Relaxed structures from a DFT study of AlH adsorbed on Ir(111)

They can include metastable forms and reference structures, such as a clean host or a free molecule. Learned potentials proposed many of the starting structures, and made any amorphous part.

A slab (AlHIr96), relaxed in rev-vdW-DF2 with the first 64 atoms held:
98
Lattice="10.9144 0 0 -5.4572 9.4522 0 0 0 27.5" pbc="T T F"
Ir 1.364 0.788 6
Ir 4.093 0.788 6
Ir 6.822 0.788 6
Ir 9.55 0.788 6
Ir 0 3.151 6
Ir 2.729 3.151 6
Ir 5.457 3.151 6
Ir 8.186 3.151 6
Ir -1.364 5.514 6
Ir 1.364 5.514 6
Ir 4.093 5.514 6
Ir 6.822 5.514 6
Ir -2.729 7.877 6
Ir 0 7.877 6
Ir 2.729 7.877 6
Ir 5.457 7.877 6
Ir 0 0 8.228
Ir 2.729 0 8.228
Ir 5.457 0 8.228
Ir 8.186 0 8.228
Ir -1.364 2.363 8.228
Ir 1.364 2.363 8.228
Ir 4.093 2.363 8.228
Ir 6.822 2.363 8.228
Ir -2.729 4.726 8.228
Ir 0 4.726 8.228
Ir 2.729 4.726 8.228
Ir 5.457 4.726 8.228
Ir -4.093 7.089 8.228
Ir -1.364 7.089 8.228
Ir 1.364 7.089 8.228
Ir 4.093 7.089 8.228
Ir 0 1.575 10.456
Ir 2.729 1.575 10.456
Ir 5.457 1.575 10.456
Ir 8.186 1.575 10.456
Ir -1.364 3.938 10.456
Ir 1.364 3.938 10.456
Ir 4.093 3.938 10.456
Ir 6.822 3.938 10.456
Ir -2.729 6.301 10.456
Ir 0 6.301 10.456
Ir 2.729 6.301 10.456
Ir 5.457 6.301 10.456
Ir -4.093 8.665 10.456
Ir -1.364 8.665 10.456
Ir 1.364 8.665 10.456
Ir 4.093 8.665 10.456
Ir 1.364 0.788 12.684
Ir 4.093 0.788 12.684
Ir 6.822 0.788 12.684
Ir 9.55 0.788 12.684
Ir 0 3.151 12.684
Ir 2.729 3.151 12.684
Ir 5.457 3.151 12.684
Ir 8.186 3.151 12.684
Ir -1.364 5.514 12.684
Ir 1.364 5.514 12.684
Ir 4.093 5.514 12.684
Ir 6.822 5.514 12.684
Ir -2.729 7.877 12.684
Ir 0 7.877 12.684
Ir 2.729 7.877 12.684
Ir 5.457 7.877 12.684
Ir -1.359 2.356 14.897
Ir 1.368 2.361 14.907
Ir 4.098 2.366 14.905
Ir 6.828 2.361 14.906
Ir -2.725 4.724 14.899
Ir 0.008 4.725 14.897
Ir 2.745 4.729 14.901
Ir 5.456 4.728 14.897
Ir -1.359 7.084 14.906
Ir 1.375 7.092 14.899
Ir 4.098 7.086 14.932
Ir 6.82 7.089 14.897
Ir -2.729 9.447 14.905
Ir 0.006 9.448 14.909
Ir 2.732 9.441 14.899
Ir 5.463 9.437 14.901
Ir 0.013 1.572 17.084
Ir 2.741 1.568 17.084
Ir 5.469 1.571 17.086
Ir 8.201 1.573 17.082
Ir -1.349 3.93 17.078
Ir 1.374 3.929 17.084
Ir 4.107 3.916 17.083
Ir 6.837 3.928 17.084
Ir -2.711 6.293 17.084
Ir 0.01 6.29 17.082
Ir 2.691 6.269 17.128
Ir 5.525 6.262 17.13
Ir -4.066 8.663 17.083
Ir -1.354 8.656 17.086
Ir 1.361 8.666 17.084
Ir 4.102 8.714 17.128
Al 4.113 7.077 19.034
H 4.116 7.077 20.618

A slab (AlHIr96), relaxed in rev-vdW-DF2 with the first 64 atoms held:
98
Lattice="10.9144 0 0 -5.4572 9.4522 0 0 0 27.5" pbc="T T F"
Ir 1.364 0.788 6
Ir 4.093 0.788 6
Ir 6.822 0.788 6
Ir 9.55 0.788 6
Ir 0 3.151 6
Ir 2.729 3.151 6
Ir 5.457 3.151 6
Ir 8.186 3.151 6
Ir -1.364 5.514 6
Ir 1.364 5.514 6
Ir 4.093 5.514 6
Ir 6.822 5.514 6
Ir -2.729 7.877 6
Ir 0 7.877 6
Ir 2.729 7.877 6
Ir 5.457 7.877 6
Ir 0 0 8.228
Ir 2.729 0 8.228
Ir 5.457 0 8.228
Ir 8.186 0 8.228
Ir -1.364 2.363 8.228
Ir 1.364 2.363 8.228
Ir 4.093 2.363 8.228
Ir 6.822 2.363 8.228
Ir -2.729 4.726 8.228
Ir 0 4.726 8.228
Ir 2.729 4.726 8.228
Ir 5.457 4.726 8.228
Ir -4.093 7.089 8.228
Ir -1.364 7.089 8.228
Ir 1.364 7.089 8.228
Ir 4.093 7.089 8.228
Ir 0 1.575 10.456
Ir 2.729 1.575 10.456
Ir 5.457 1.575 10.456
Ir 8.186 1.575 10.456
Ir -1.364 3.938 10.456
Ir 1.364 3.938 10.456
Ir 4.093 3.938 10.456
Ir 6.822 3.938 10.456
Ir -2.729 6.301 10.456
Ir 0 6.301 10.456
Ir 2.729 6.301 10.456
Ir 5.457 6.301 10.456
Ir -4.093 8.665 10.456
Ir -1.364 8.665 10.456
Ir 1.364 8.665 10.456
Ir 4.093 8.665 10.456
Ir 1.364 0.788 12.684
Ir 4.093 0.788 12.684
Ir 6.822 0.788 12.684
Ir 9.55 0.788 12.684
Ir 0 3.151 12.684
Ir 2.729 3.151 12.684
Ir 5.457 3.151 12.684
Ir 8.186 3.151 12.684
Ir -1.364 5.514 12.684
Ir 1.364 5.514 12.684
Ir 4.093 5.514 12.684
Ir 6.822 5.514 12.684
Ir -2.729 7.877 12.684
Ir 0 7.877 12.684
Ir 2.729 7.877 12.684
Ir 5.457 7.877 12.684
Ir -1.359 2.36 14.898
Ir 1.374 2.367 14.905
Ir 4.099 2.358 14.883
Ir 6.823 2.365 14.905
Ir 0.012 4.725 14.905
Ir 2.744 4.729 14.918
Ir 5.454 4.728 14.916
Ir 8.184 4.724 14.905
Ir -4.086 7.086 14.883
Ir -1.361 7.086 14.907
Ir 1.363 7.09 14.887
Ir 4.098 7.075 14.918
Ir -2.725 9.45 14.908
Ir 2.736 9.442 14.905
Ir 5.459 9.442 14.905
Ir 0.005 9.451 14.907
Ir 0.013 1.568 17.083
Ir 2.743 1.567 17.081
Ir 5.469 1.566 17.081
Ir 8.2 1.568 17.081
Ir -1.351 3.93 17.081
Ir 1.361 3.923 17.093
Ir 4.107 3.896 17.132
Ir 6.849 3.923 17.096
Ir -2.715 6.296 17.081
Ir 0.01 6.296 17.081
Ir 2.708 6.313 17.134
Ir 5.501 6.311 17.132
Ir -4.079 8.656 17.081
Ir -1.355 8.659 17.086
Ir 1.374 8.659 17.081
Ir 4.105 8.675 17.093
Al 4.104 5.507 19.064
H 4.106 5.506 20.646
